Relaxed structures: LaNiAl

In LaNiAl, one Al atom in 8 was replaced by Si, Cd or Sn. All runs used one cell of 24 atoms, in which the atoms and the lattice relaxed.

Si substituting for Al in LaNiAl (P21/c), 1 in 8, relaxed in r2SCAN:
24
Lattice="-4.494 -0.0233 6.6376 6.0412 6.4824 -0.0765 -5.9279 6.3761 0.1085" pbc="T T T"
La -1.574 2.26 0.571
Al 1.359 7.29 0.609
La -1.539 8.746 0.621
Si -4.607 7.293 0.697
Ni 3.119 5.722 1.072
Ni -2.979 5.733 1.162
Ni 0.784 2.473 2.17
Ni 0.782 8.956 2.213
La -0.546 5.531 2.715
Al -3.428 3.995 2.772
La -6.5 5.519 2.773
Al -3.364 10.443 2.798
Al -0.97 2.39 3.87
La -3.781 7.257 3.948
La 2.174 7.351 3.888
Al -0.925 8.854 3.899
Ni -5.147 3.91 4.475
Ni -5.078 10.292 4.46
Ni -1.513 7.175 5.493
Ni -7.552 7.155 5.652
Al 0.171 5.537 5.932
La -2.872 4.052 6.071
Al -5.782 5.562 6.08
La -2.801 10.525 6.092

Si substituting for Al in LaNiAl (P21/c), 1 in 8, relaxed in PBEsol:
24
Lattice="-4.3925 -0.0248 6.4786 5.9492 6.3487 -0.0465 -5.9123 6.3137 0.0241" pbc="T T T"
La -1.61 2.237 0.502
Al 1.225 7.149 0.508
Si -4.718 7.152 0.531
La -1.629 8.609 0.526
Ni -3 5.723 1.138
Ni 3.046 5.678 1.092
Ni 0.774 2.452 2.069
Ni 0.754 8.857 2.09
Al -3.347 3.955 2.717
La -6.413 5.448 2.695
La -0.503 5.433 2.699
Al -3.339 10.297 2.711
Al -0.982 2.338 3.741
La 2.106 7.219 3.749
Al -0.975 8.692 3.736
La -3.81 7.169 3.765
Ni -5.057 10.099 4.349
Ni -5.091 3.818 4.379
Ni -1.454 6.978 5.314
Ni -7.465 7.001 5.407
La -2.756 3.997 5.948
Al 0.331 5.476 5.894
La -2.723 10.365 5.944
Al -5.627 5.508 5.969

Cd substituting for Al in LaNiAl (P21/c), 1 in 8, relaxed in r2SCAN:
24
Lattice="-4.6646 0.0309 6.852 5.9911 6.418 -0.2181 -6.0361 6.4609 0.2472" pbc="T T T"
Al 1.258 7.262 0.588
La -1.675 2.378 0.708
La -1.653 8.779 0.695
Cd -4.855 7.23 0.817
Ni 3.054 5.669 0.982
Ni -2.835 5.604 1.184
Ni 0.573 8.879 2.244
Ni 0.539 2.543 2.307
Al -3.657 4.091 2.844
La -0.723 5.566 2.756
Al -3.663 10.514 2.869
La -6.791 5.59 3.04
La 2.033 7.325 3.865
Al -1.063 2.426 4.046
Al -1.057 8.831 4.033
La -3.988 7.37 4.114
Ni -5.27 4.018 4.616
Ni -5.295 10.474 4.675
Ni -1.758 7.228 5.676
Ni -7.687 7.194 5.84
Al 0.008 5.611 6.044
La -3.053 4.124 6.187
La -3.057 10.568 6.179
Al -5.901 5.643 6.26

Cd substituting for Al in LaNiAl (P21/c), 1 in 8, relaxed in PBEsol:
24
Lattice="-4.6072 0.0295 6.7271 5.9599 6.3087 -0.186 -5.9932 6.3405 0.2206" pbc="T T T"
Al 1.212 7.132 0.554
La -1.659 8.623 0.649
La -1.69 2.337 0.653
Cd -4.86 7.098 0.752
Ni 3.05 5.614 1.018
Ni -2.808 5.561 1.185
Ni 0.546 2.547 2.239
Ni 0.584 8.773 2.186
La -0.674 5.472 2.744
Al -3.559 4.008 2.83
Al -3.558 10.31 2.855
La -6.705 5.495 2.999
La 2.012 7.194 3.788
Al -1.097 2.394 3.94
Al -1.085 8.688 3.93
La -3.965 7.228 4.006
Ni -5.213 3.899 4.556
Ni -5.229 10.231 4.615
Ni -1.724 7.058 5.552
Ni -7.615 7.011 5.691
Al 0.082 5.512 5.988
La -2.976 4.041 6.119
La -2.977 10.371 6.114
Al -5.78 5.545 6.179

Sn substituting for Al in LaNiAl (P21/c), 1 in 8, relaxed in r2SCAN:
24
Lattice="-4.6137 0.0025 6.7809 6.0103 6.4386 -0.184 -6.0389 6.4654 0.1691" pbc="T T T"
La -1.694 2.371 0.644
Al 1.254 7.266 0.563
La -1.625 8.803 0.636
Sn -4.858 7.276 0.702
Ni 3.069 5.706 0.994
Ni -2.915 5.659 1.154
Ni 0.618 8.91 2.205
Ni 0.637 2.538 2.281
La -0.687 5.558 2.739
Al -3.602 4.06 2.81
Al -3.608 10.546 2.806
La -6.746 5.579 2.97
La 2.08 7.336 3.802
Al -1.024 2.402 3.979
La -3.944 7.328 4.043
Al -1.026 8.835 3.963
Ni -5.253 3.995 4.548
Ni -5.259 10.452 4.566
Ni -1.689 7.208 5.6
Ni -7.63 7.186 5.737
Al 0.084 5.602 6.011
La -2.992 4.115 6.133
La -3.022 10.528 6.109
Al -5.874 5.618 6.199

Sn substituting for Al in LaNiAl (P21/c), 1 in 8, relaxed in PBEsol:
24
Lattice="-4.5155 0.0019 6.6123 5.976 6.3509 -0.1163 -5.9917 6.3655 0.109" pbc="T T T"
Al 1.203 7.163 0.521
La -1.711 2.327 0.574
Sn -4.856 7.173 0.599
La -1.647 8.661 0.571
Ni 3.054 5.682 1.055
Ni -2.89 5.637 1.158
Ni 0.66 8.849 2.131
Ni 0.669 2.567 2.201
La -0.609 5.476 2.722
Al -3.478 3.994 2.782
Al -3.475 10.379 2.782
La -6.618 5.478 2.883
La 2.064 7.239 3.722
Al -1.047 2.377 3.841
Al -1.041 8.715 3.829
La -3.919 7.229 3.898
Ni -5.182 3.868 4.463
Ni -5.181 10.23 4.479
Ni -1.603 7.049 5.441
Ni -7.505 7.021 5.512
La -2.866 4.068 6.039
Al 0.204 5.521 5.953
La -2.888 10.381 6.021
Al -5.712 5.534 6.083
